Relaxed crystal structures

Ta8Pd40Au16C (P4mm), no spin, relaxed in r2SCAN:
{"group": "P4mm", "cell": {"a": 7.976, "c": 16.008}, "sites": [["C", "1a", 0, 0, 0.3716], ["Ta", "1a", 0, 0, -0.0002], ["Ta", "1b", 0.5, 0.5, -0.0007], ["Ta", "2c", 0.5, 0, -0.0019], ["Pd", "4d", 0.2504, 0.2504, -0.0014], ["Pd", "4e", 0.2529, 0, 0.1148], ["Pd", "4f", 0.2502, 0.5, 0.1154], ["Au", "1a", 0, 0, 0.2395], ["Au", "1b", 0.5, 0.5, 0.2562], ["Au", "2c", 0.5, 0, 0.2537], ["Au", "4d", 0.2531, 0.2531, 0.2424], ["Pd", "4e", 0.2538, 0, 0.3816], ["Pd", "4f", 0.2506, 0.5, 0.3853], ["Pd", "1a", 0, 0, 0.5014], ["Pd", "1b", 0.5, 0.5, 0.5028], ["Pd", "2c", 0.5, 0, 0.502], ["Ta", "4d", 0.2563, 0.2563, 0.5051], ["Pd", "4e", 0.2493, 0, 0.6181], ["Pd", "4f", 0.249, 0.5, 0.6198], ["Au", "1a", 0, 0, 0.7461], ["Au", "1b", 0.5, 0.5, 0.7467], ["Au", "2c", 0.5, 0, 0.7462], ["Au", "4d", 0.2495, 0.2495, 0.7562], ["Pd", "4e", 0.2497, 0, 0.8827], ["Pd", "4f", 0.2498, 0.5, 0.8823]]}

Ta8Pd40Au16Si (Pmmm), no spin, relaxed in r2SCAN:
{"group": "Pmmm", "cell": {"a": 7.984, "b": 8.128, "c": 15.899}, "sites": [["Si", "1a", 0, 0, 0], ["Ta", "2m", 0, 0.2973, 0], ["Ta", "2o", 0.5, 0.2525, 0], ["Pd", "2i", 0.2877, 0, 0], ["Pd", "2k", 0.2554, 0.5, 0], ["Pd", "2q", 0, 0, 0.14], ["Pd", "2r", 0, 0.5, 0.1258], ["Pd", "2s", 0.5, 0, 0.1278], ["Pd", "2t", 0.5, 0.5, 0.118], ["Pd", "8A", 0.2508, 0.2511, 0.1184], ["Au", "4u", 0, 0.2514, 0.2595], ["Au", "4v", 0.5, 0.2521, 0.2568], ["Au", "4w", 0.2559, 0, 0.2528], ["Au", "4x", 0.2522, 0.5, 0.248], ["Pd", "2q", 0, 0, 0.3846], ["Pd", "2r", 0, 0.5, 0.3841], ["Pd", "2s", 0.5, 0, 0.3856], ["Pd", "2t", 0.5, 0.5, 0.3836], ["Pd", "8A", 0.2503, 0.2507, 0.3843], ["Pd", "2n", 0, 0.25, 0.5], ["Pd", "2p", 0.5, 0.2517, 0.5], ["Ta", "2j", 0.2491, 0, 0.5], ["Ta", "2l", 0.2502, 0.5, 0.5]]}

Ta8Pd40Au16N (P4mm), no spin, relaxed in r2SCAN:
{"group": "P4mm", "cell": {"a": 7.979, "c": 16.02}, "sites": [["N", "1a", 0, 0, 0.3634], ["Ta", "1a", 0, 0, -0.0002], ["Ta", "1b", 0.5, 0.5, -0.0009], ["Ta", "2c", 0.5, 0, -0.003], ["Pd", "4d", 0.2512, 0.2512, -0.0018], ["Pd", "4e", 0.2548, 0, 0.1134], ["Pd", "4f", 0.2502, 0.5, 0.1153], ["Au", "1a", 0, 0, 0.2321], ["Au", "1b", 0.5, 0.5, 0.2565], ["Au", "2c", 0.5, 0, 0.2538], ["Au", "4d", 0.2528, 0.2528, 0.2424], ["Pd", "4e", 0.2552, 0, 0.3839], ["Pd", "4f", 0.2509, 0.5, 0.3858], ["Pd", "1a", 0, 0, 0.5011], ["Pd", "1b", 0.5, 0.5, 0.5031], ["Pd", "2c", 0.5, 0, 0.502], ["Ta", "4d", 0.2556, 0.2556, 0.5055], ["Pd", "4e", 0.2491, 0, 0.6183], ["Pd", "4f", 0.2489, 0.5, 0.6199], ["Au", "1a", 0, 0, 0.7462], ["Au", "1b", 0.5, 0.5, 0.7464], ["Au", "2c", 0.5, 0, 0.7463], ["Au", "4d", 0.2494, 0.2494, 0.7559], ["Pd", "4e", 0.2492, 0, 0.8827], ["Pd", "4f", 0.25, 0.5, 0.8818]]}

Ta8Pd40Au16B (Pmmm), no spin, relaxed in r2SCAN:
{"group": "Pmmm", "cell": {"a": 7.974, "b": 8.059, "c": 15.842}, "sites": [["B", "1a", 0, 0, 0], ["Ta", "2m", 0, 0.276, 0], ["Ta", "2o", 0.5, 0.2486, 0], ["Pd", "2i", 0.2639, 0, 0], ["Pd", "2k", 0.2499, 0.5, 0], ["Pd", "2q", 0, 0, 0.1279], ["Pd", "2r", 0, 0.5, 0.1227], ["Pd", "2s", 0.5, 0, 0.1202], ["Pd", "2t", 0.5, 0.5, 0.117], ["Pd", "8A", 0.2521, 0.252, 0.1187], ["Au", "4u", 0, 0.2492, 0.2567], ["Au", "4v", 0.5, 0.2506, 0.2557], ["Au", "4w", 0.253, 0, 0.248], ["Au", "4x", 0.2511, 0.5, 0.2473], ["Pd", "2q", 0, 0, 0.3837], ["Pd", "2r", 0, 0.5, 0.3827], ["Pd", "2s", 0.5, 0, 0.3836], ["Pd", "2t", 0.5, 0.5, 0.3831], ["Pd", "8A", 0.2501, 0.2504, 0.3833], ["Pd", "2n", 0, 0.2506, 0.5], ["Pd", "2p", 0.5, 0.2505, 0.5], ["Ta", "2j", 0.2495, 0, 0.5], ["Ta", "2l", 0.2496, 0.5, 0.5]]}
